Relaxed crystal structures

Rb2NaYF6 (Fm-3m), relaxed in r2SCAN0:
{"group": "Fm-3m", "cell": {"a": 8.796}, "sites": [["Rb", "8c", 0.25, 0.25, 0.25], ["Na", "4a", 0, 0, 0], ["Y", "4b", 0.5, 0.5, 0.5], ["F", "24e", 0.2556, 0, 0]]}

Rb2NaBF6 (Fm-3m), relaxed in r2SCAN0:
{"group": "Fm-3m", "cell": {"a": 7.981}, "sites": [["Rb", "8c", 0.25, 0.25, 0.25], ["Na", "4a", 0, 0, 0], ["B", "4b", 0.5, 0.5, 0.5], ["F", "24e", 0.296, 0, 0]]}
